Relaxed point defects in Nb2Ti3Ge3 (P63/mcm)

Each is one defect in a periodic cell, named by the atoms that it adds and removes. Nearby atoms may have rearranged, and its site needn't be the most stable one. Unless it was free, the lattice is the bulk crystal's, which may come from another functional.

One interstitial He atom (Ge6HeNb4Ti6, net moment 0.8 μB), relaxed in r2SCAN with the lattice free:
17
Lattice="0 0 5.3353 3.8352 6.6427 0 -7.6703 0 0" pbc="T T T"
Ti -5.689 0.079 1.236
Ge -2.994 0.079 1.236
He -0.091 0.079 1.236
Ti -1.127 1.874 1.236
Ge 1.361 2.593 1.236
Ge -2.475 4.208 1.236
Ti 2.708 4.927 1.236
Nb -3.926 2.293 2.572
Nb -0.091 4.508 2.572
Ge -4.86 0.079 3.904
Ti -2.113 0.079 3.904
Ti 0.92 1.83 3.904
Ge -1.542 2.592 3.904
Ge 2.293 4.209 3.904
Ti -2.915 4.971 3.904
Nb -3.926 2.293 5.235
Nb -0.091 4.508 5.235
